Relaxed point defects in Sc5Si3 (P63/mcm)

Each is one defect in a periodic cell, named by the atoms that it adds and removes. Nearby atoms may have rearranged, and its site needn't be the most stable one. Unless it was free, the lattice is the bulk crystal's, which may come from another functional.

One interstitial N atom (NSc30Si18), relaxed in r2SCAN with the lattice free:
49
Lattice="3.9378 -6.8204 -5.837 -7.8755 0 -5.837 3.9378 6.8204 -5.837" pbc="T T T"
Sc 0.942 -1.664 -13.157
Sc -1.908 -0.019 -13.157
Sc 0.942 1.626 -13.157
Si -1.564 -2.715 -13.105
Si 3.104 -0.019 -13.105
Si -1.564 2.676 -13.105
Sc 3.894 2.275 -11.687
Sc 0.027 4.507 -11.687
Sc 6.959 1.553 -10.351
Sc -2.13 6.801 -10.351
Si -2.373 -4.116 -10.237
Si 1.548 -2.715 -10.183
Sc -0.961 -1.669 -10.213
Si -3.121 -0.019 -10.183
Sc 1.897 -0.019 -10.213
Si 4.722 -0.019 -10.237
Sc -0.961 1.631 -10.213
Si 1.548 2.676 -10.183
Si -2.373 4.077 -10.237
Sc -0.008 -4.622 -8.768
Sc -3.994 -2.321 -8.768
Sc 3.978 -2.321 -8.768
Sc -3.994 2.282 -8.768
Sc 3.978 2.282 -8.768
Sc -0.008 4.583 -8.768
Si -1.564 -2.715 -7.354
Si 3.104 -0.019 -7.354
Si -1.564 2.676 -7.354
Si 2.357 -4.116 -7.3
Sc 0.944 -1.669 -7.324
Si -4.738 -0.019 -7.3
Sc -1.913 -0.019 -7.324
Sc 0.944 1.631 -7.324
Si 2.357 4.077 -7.3
Sc 4.838 5.228 -7.186
Sc 2.114 6.801 -7.186
Sc 3.93 -2.252 -5.85
Sc 3.93 2.213 -5.85
Sc -3.91 2.275 -5.85
Sc -0.044 4.507 -5.85
N 3.93 6.801 -5.85
Sc 3.022 5.228 -4.514
Si 1.548 -2.715 -4.432
Sc -0.958 -1.664 -4.379
Si -3.12 -0.019 -4.432
Sc 1.892 -0.019 -4.379
Sc -0.958 1.626 -4.379
Si 1.548 2.676 -4.432
Sc 0.9 1.553 -1.349

One interstitial S atom (SSc40Si24), relaxed in r2SCAN with the lattice free:
65
Lattice="-3.9553 6.8509 5.8457 -0.0001 0.0002 11.6911 11.8675 6.8523 23.3822" pbc="T T T"
Sc -0.987 1.708 1.523
Sc 0.97 1.664 4.391
Si -1.55 2.683 4.375
Sc -0.956 1.655 7.295
Si 1.565 2.7 7.301
Si -2.378 4.117 7.352
Sc 3.973 2.295 8.758
Sc 0.025 4.579 8.763
Sc 0.991 1.715 10.164
Si -1.577 2.73 10.174
Si 2.409 4.164 10.225
Sc -2.998 5.192 10.231
Si -0.833 6.852 10.225
Sc 0.006 4.558 11.685
Si 5.516 4.149 13.138
Sc -2.027 6.855 13.135
Si 1.581 2.725 13.181
Si -2.404 4.163 13.151
Sc 3.004 5.199 13.15
Si 0.84 6.852 13.151
Sc 0.012 4.572 14.609
Sc -2.967 5.138 16.003
Si -0.803 6.854 16.037
Si 2.4 4.149 16.066
Sc 4.915 5.189 16.077
Sc 2.051 6.849 16.067
Sc -0.003 4.573 17.532
S -3.955 6.849 17.532
Sc -0.005 9.129 17.532
Si 5.515 4.15 18.983
Sc 3.005 5.192 18.993
Sc 5.868 6.844 18.993
Si 0.858 6.851 18.992
Sc 2.999 8.508 18.987
Sc -1.973 6.848 19.053
Sc 7.892 4.559 20.449
Sc 0.021 9.14 20.46
Sc 4.914 5.191 21.921
Si 7.056 6.847 21.916
Sc 2.045 6.854 21.915
Sc 9.886 6.851 21.855
Sc 4.908 8.507 21.915
Si 2.398 9.549 21.926
Sc 0.005 9.135 23.377
Sc 7.917 9.125 23.377
Sc 3.953 11.415 23.377
Sc 5.863 6.849 24.841
Sc 2.998 8.51 24.832
Si 5.513 9.55 24.842
Si 8.716 6.845 24.872
Sc 7.902 9.127 26.3
Si 6.332 10.974 27.728
Si 7.073 6.847 27.757
Sc 9.941 6.844 27.773
Sc 4.91 8.5 27.758
Si 2.398 9.549 27.771
Sc 7.908 9.141 29.223
Sc 3.963 11.421 29.223
Si 8.746 6.847 30.683
Si 5.504 9.534 30.683
Sc 6.923 11.984 30.744
Sc 7.889 9.12 32.145
Sc 3.941 11.403 32.151
Si 6.349 10.999 33.607
Sc 6.944 12.035 36.517

One interstitial F atom (FSc40Si24), relaxed in r2SCAN with the lattice free:
65
Lattice="-3.9446 6.8323 5.8215 0 0.0001 11.6429 11.833 6.8319 23.2859" pbc="T T T"
Sc -0.956 1.655 1.463
Sc 0.958 1.652 4.382
Si -1.553 2.689 4.392
Sc -2.978 5.157 4.401
Sc -0.965 1.671 7.267
Si 1.555 2.687 7.276
Si -2.39 4.138 7.276
Sc 0 4.538 8.745
Sc 0.968 1.673 10.222
Si -1.553 2.689 10.215
Si 2.39 4.136 10.201
Sc -2.987 5.172 10.205
Si -0.835 6.83 10.207
Sc 0.011 4.558 11.656
Si 1.555 2.69 13.104
Si -2.39 4.139 13.096
Si 5.499 4.137 13.119
Sc 2.992 5.177 13.111
Sc -2.01 6.83 13.089
Si 0.835 6.83 13.11
Sc -0.012 4.559 14.566
F -3.944 6.83 14.566
Sc -0.017 9.097 14.566
Si 2.388 4.137 16.018
Sc 4.899 5.178 16.019
Si -0.838 6.831 16.035
Sc 2.033 6.831 16.02
Sc 0.005 4.555 17.477
Sc 0.009 9.114 17.478
Si 5.5 4.136 18.947
Sc 2.99 5.174 18.934
Sc -2.033 6.832 18.929
Si 0.835 6.828 18.936
Sc 5.856 6.828 18.934
Sc 2.991 8.482 18.935
Sc -0.003 9.105 20.388
Sc 4.9 5.175 21.838
Sc 2.037 6.831 21.843
Si 7.055 6.829 21.844
Sc 4.898 8.482 21.843
Si 2.39 9.522 21.835
Sc 9.899 6.829 21.865
Sc 0.01 9.112 23.297
Sc 7.879 9.101 23.299
Sc 3.936 11.378 23.297
Si 8.725 6.83 24.747
Sc 5.852 6.829 24.754
Sc 2.989 8.485 24.759
Si 5.5 9.523 24.753
Sc 7.89 9.121 26.209
Sc 3.962 11.395 26.209
Si 2.39 9.524 27.65
Si 7.055 6.831 27.661
Sc 9.923 6.828 27.668
Sc 4.899 8.486 27.663
Si 6.335 10.972 27.678
Sc 7.885 9.105 29.12
Sc 3.935 11.38 29.121
Si 8.727 6.828 30.562
Si 5.501 9.523 30.579
Sc 6.932 12.008 30.572
Sc 7.902 9.1 32.031
Sc 3.948 11.387 32.031
Si 6.335 10.97 33.493
Sc 6.922 11.987 36.375

One interstitial Al atom (AlSc40Si24), relaxed in r2SCAN with the lattice free:
65
Lattice="-3.9189 6.8666 -5.8805 -0.0354 -0.0003 11.7846 11.7771 6.8879 23.5332" pbc="T T T"
Sc -2.996 5.238 -1.542
Sc -2.065 6.88 1.366
Sc -0.098 4.607 2.889
Sc 0.951 1.722 4.302
Si -0.9 6.903 4.346
Si -1.581 2.735 4.362
Sc -0.006 4.669 5.845
Sc -0.974 1.824 6.997
Si 1.534 2.765 7.311
Si -2.432 4.224 7.312
Sc 2.956 5.237 7.328
Sc -2.069 6.914 7.382
Si 0.79 6.893 7.377
Sc 3.929 2.345 8.793
Sc -0.094 4.56 8.816
Si 2.352 4.194 10.221
Si -0.866 6.9 10.22
Sc 1.993 6.898 10.241
Sc 4.857 5.231 10.283
Sc 0.885 1.745 10.359
Si 2.342 9.594 10.352
Sc 3.83 2.283 11.748
Sc 0.078 4.693 11.751
Sc 3.947 11.458 11.752
Si 5.437 4.171 13.141
Sc 2.932 5.225 13.247
Sc 2.923 8.535 13.199
Si 1.501 2.745 13.269
Si 0.773 6.903 13.28
Sc 5.791 6.859 13.275
Si 5.424 9.541 13.258
Sc 3.946 2.363 14.689
Sc 3.834 11.337 14.711
Si 2.319 4.196 16.139
Sc 4.833 5.23 16.208
Sc 1.96 6.895 16.158
Si 7.006 6.89 16.199
Sc 4.83 8.539 16.2
Si 6.245 11.028 16.245
Si 2.31 9.591 16.267
Sc 3.831 2.277 17.631
Sc 7.819 9.176 17.639
Si 5.424 4.172 19.042
Sc 5.764 6.885 19.147
Sc 2.922 8.548 19.092
Si 5.437 9.597 19.117
Al 8.739 6.878 19.177
Sc 6.843 12.078 19.179
Sc 7.904 9.278 20.599
Si 6.991 6.88 21.888
Sc 4.818 8.551 22.035
Si 6.256 11.05 21.998
Sc 9.749 6.916 22.399
Si 10.146 9.711 22.421
Sc 7.805 4.645 23.539
Sc 7.664 9.059 23.522
Si 9.423 10.98 24.655
Sc 6.868 11.901 24.741
Si 8.616 6.886 25.103
Sc 10.798 8.566 25.051
Sc 7.717 4.546 26.481
Sc 7.803 9.243 26.471
Sc 9.813 6.896 27.864
Sc 8.725 12.113 28.088
Si 11.398 6.917 32.276

One interstitial C atom (CSc40Si24), relaxed in r2SCAN with the lattice free:
65
Lattice="-3.9437 6.8306 5.8429 0.0011 -0.0019 11.6886 11.837 6.8291 23.3772" pbc="T T T"
Sc -0.949 1.643 1.475
Sc 0.957 1.657 4.396
Si -1.554 2.69 4.361
Si 1.578 2.729 7.329
Sc -0.916 1.585 7.438
Si -2.388 4.135 7.352
Sc 0.004 4.582 8.779
Sc 0.92 1.589 10.125
Si -1.577 2.731 10.228
Si 2.391 4.136 10.231
Sc -2.993 5.182 10.238
Si -0.831 6.833 10.236
Sc 3.927 2.278 11.699
Sc 0.005 4.552 11.701
Si 1.562 2.687 13.165
Si -2.363 4.092 13.173
Si 5.504 4.132 13.16
Sc 2.991 5.174 13.165
Si 0.838 6.826 13.17
Sc -2.104 6.826 13.276
Sc 0.03 4.536 14.622
C -3.942 6.827 14.622
Sc 0.034 9.122 14.622
Sc -3.025 5.238 15.963
Si 2.394 4.129 16.102
Sc 4.904 5.17 16.089
Si -0.787 6.826 16.072
Sc 2.046 6.824 16.094
Sc -0.029 4.531 17.545
Si 5.503 4.133 18.977
Sc 2.994 5.181 18.996
Sc -2.026 6.824 19.005
Si 0.834 6.83 18.987
Sc 5.849 6.83 18.996
Sc 2.991 8.484 19.001
Sc -0.001 9.101 20.466
Sc 9.999 6.828 21.814
Sc 4.9 5.177 21.935
Sc 2.038 6.825 21.925
Si 7.057 6.828 21.92
Sc 4.904 8.48 21.925
Si 2.391 9.522 21.93
Sc 7.899 4.569 23.388
Sc -0.003 9.083 23.391
Sc 7.89 9.102 23.389
Sc 3.969 11.376 23.391
Sc 2.996 8.475 24.844
Sc 5.858 6.827 24.853
Si 8.726 6.821 24.854
Si 5.504 9.518 24.858
Sc 7.892 9.072 26.311
Sc 3.918 11.362 26.311
Si 7.062 6.822 27.791
Sc 9.923 6.828 27.773
Sc 4.902 8.471 27.783
Si 2.393 9.519 27.801
Si 6.317 10.925 27.76
Sc 7.925 9.121 29.233
Si 8.683 6.826 30.706
Si 5.503 9.523 30.676
Sc 6.938 11.997 30.694
Sc 7.866 9.116 32.156
Sc 3.954 11.382 32.155
Si 6.334 10.965 33.613
Sc 6.976 12.063 36.653

One interstitial B atom (BSc40Si24), relaxed in r2SCAN with the lattice free:
65
Lattice="-3.9513 6.8439 5.8378 0.0009 -0.0016 11.678 11.863 6.8449 23.3559" pbc="T T T"
Sc -0.962 1.664 1.498
Sc 0.976 1.682 4.375
Si -1.544 2.673 4.363
Si 1.576 2.726 7.333
Si -2.405 4.165 7.339
Sc -0.958 1.657 7.395
Sc 0.008 4.609 8.771
Sc 0.966 1.658 10.143
Si -1.57 2.718 10.204
Si 2.404 4.16 10.23
Sc -2.988 5.174 10.204
Si -0.844 6.848 10.23
Sc 3.938 2.275 11.686
Sc -0.01 4.552 11.69
Si 5.517 4.14 13.144
Sc 3.002 5.18 13.145
Si 1.561 2.682 13.15
Si -2.379 4.118 13.176
Sc -2.028 6.845 13.237
Si 0.857 6.839 13.15
Sc 0.047 4.54 14.609
B -3.95 6.84 14.609
Sc 0.053 9.151 14.609
Sc -2.991 5.179 15.985
Si -0.799 6.839 16.047
Si 2.404 4.145 16.089
Sc 4.916 5.18 16.072
Sc 2.054 6.841 16.073
Sc -0.015 4.549 17.529
Si 5.514 4.145 18.951
Sc 3.005 5.194 18.985
Sc -2.003 6.842 19.005
Si 0.845 6.845 18.969
Sc 5.86 6.842 18.985
Sc 2.997 8.503 18.986
Sc 0.002 9.121 20.448
Sc 9.942 6.839 21.821
Sc 4.91 5.19 21.921
Sc 2.04 6.845 21.913
Si 7.057 6.844 21.908
Sc 4.912 8.504 21.913
Si 2.397 9.544 21.914
Sc 7.922 4.572 23.364
Sc -0.008 9.109 23.372
Sc 7.923 9.131 23.368
Sc 3.975 11.409 23.372
Sc 5.874 6.836 24.823
Si 8.757 6.835 24.828
Sc 3.004 8.492 24.815
Si 5.51 9.523 24.828
Sc 7.906 9.074 26.287
Sc 3.909 11.376 26.287
Sc 9.917 6.84 27.731
Si 6.337 10.957 27.725
Si 7.069 6.836 27.767
Sc 4.91 8.488 27.751
Si 2.401 9.536 27.785
Sc 7.929 9.133 29.207
Si 5.51 9.536 30.647
Si 8.713 6.842 30.689
Sc 6.937 12.001 30.683
Sc 7.867 9.142 32.127
Sc 3.961 11.404 32.126
Si 6.353 10.999 33.586
Sc 6.948 12.023 36.593

One interstitial He atom (HeSc40Si24), relaxed in r2SCAN with the lattice free:
65
Lattice="-3.9519 6.845 -5.8356 -0.0003 0.0004 11.672 11.8527 6.8443 23.3439" pbc="T T T"
Sc -2.036 6.813 1.41
Sc 0.004 4.538 2.896
Sc 0.004 9.086 2.894
Si -0.9 6.807 4.333
Sc 0.958 1.621 4.37
Sc -0.033 4.55 5.814
Sc -0.046 9.068 5.817
Si 1.539 2.657 7.252
Sc 2.989 5.143 7.277
Si 0.846 6.805 7.28
Sc -1.935 6.805 7.406
Sc -0.005 4.526 8.732
Sc 0.001 9.098 8.737
Sc 1.004 1.72 10.044
Si 2.395 4.127 10.185
Sc 4.896 5.144 10.199
Si -0.848 6.798 10.208
Sc 2.026 6.812 10.19
Si 2.379 9.503 10.195
Sc 0.004 4.489 11.652
Sc -0.001 9.095 11.651
Sc 3.922 11.36 11.651
Si 1.526 2.621 13.147
Si 5.495 4.105 13.082
Sc 2.983 5.142 13.103
Si 0.826 6.8 13.099
Sc 5.853 6.799 13.103
Sc 2.984 8.455 13.114
Si 5.496 9.497 13.099
Sc 3.927 11.351 14.566
Si 2.378 4.111 16.036
Sc 4.891 5.152 16.027
Sc 2.022 6.807 16.041
Si 7.049 6.807 16.036
Sc 4.892 8.464 16.041
Si 6.353 10.995 16.005
Si 2.38 9.501 16.057
Sc 7.874 9.115 17.486
Sc 3.967 11.386 17.489
He 7.886 13.651 17.986
Si 5.496 4.103 18.947
Sc 5.849 6.795 18.949
Si 8.727 6.808 18.923
Sc 2.979 8.463 18.938
Si 5.481 9.482 18.952
Sc 6.872 11.891 19.078
Sc 7.881 9.079 20.404
Sc 3.918 11.36 20.409
Sc 9.806 6.803 21.716
Si 10.308 9.456 21.845
Si 7.026 6.801 21.857
Sc 4.886 8.463 21.862
Si 6.334 10.946 21.88
Sc 8.856 11.971 21.887
Sc 7.908 9.053 23.324
Si 8.764 6.801 24.819
Si 9.431 10.976 24.768
Sc 6.916 11.982 24.754
Sc 10.824 8.563 24.917
Sc 7.866 9.078 26.24
Sc 8.905 11.886 27.55
Sc 9.914 6.793 27.714
Si 10.297 9.476 27.705
Sc 10.87 8.482 30.585
Si 9.424 10.987 30.647
